Relaxed surfaces of Ge2LiGaN4 (Pmn21)

Miller indices refer to the conventional cell with roughly a = 6.2 Å, b = 5.5 Å, c = 5.1 Å. A slab's termination, or an adsorbate's site, needn't be the most stable one. Unless it was free, the lattice is the bulk crystal's, which may come from another functional.

A (010) slab (4 Ga, 8 Ge, 4 Li and 16 N atoms), relaxed in r2SCAN:
32
Lattice="5.1122 0 0 0 6.1951 0 0 0 23.2797" pbc="T T F"
N 3.081 0 7.024
Li 5.062 0 7.047
N 3.175 3.098 7.155
Ga 5.01 3.098 7.343
Ge 2.578 1.482 7.927
Ge 2.578 4.714 7.927
N 0.7 1.575 8.046
N 0.7 4.62 8.046
N 3.244 1.505 9.708
N 3.244 4.69 9.708
Ge 5.092 1.54 9.795
Ge 5.092 4.655 9.795
N 0.63 0 10.606
Ga 2.575 0 10.704
N 0.519 3.098 10.706
Li 2.583 3.098 10.695
Li 0.027 0 12.585
N 3.075 0 12.574
Ga 0.019 3.098 12.576
N 3.186 3.098 12.674
Ge 2.536 1.557 13.484
Ge 2.536 4.638 13.484
N 0.688 1.593 13.572
N 0.688 4.602 13.572
N 3.256 1.523 15.233
N 3.256 4.672 15.233
Ge 0.022 1.616 15.353
Ge 0.022 4.579 15.353
Ga 2.454 0 15.937
N 0.619 0 16.125
Li 2.506 3.098 16.232
N 0.525 3.098 16.256
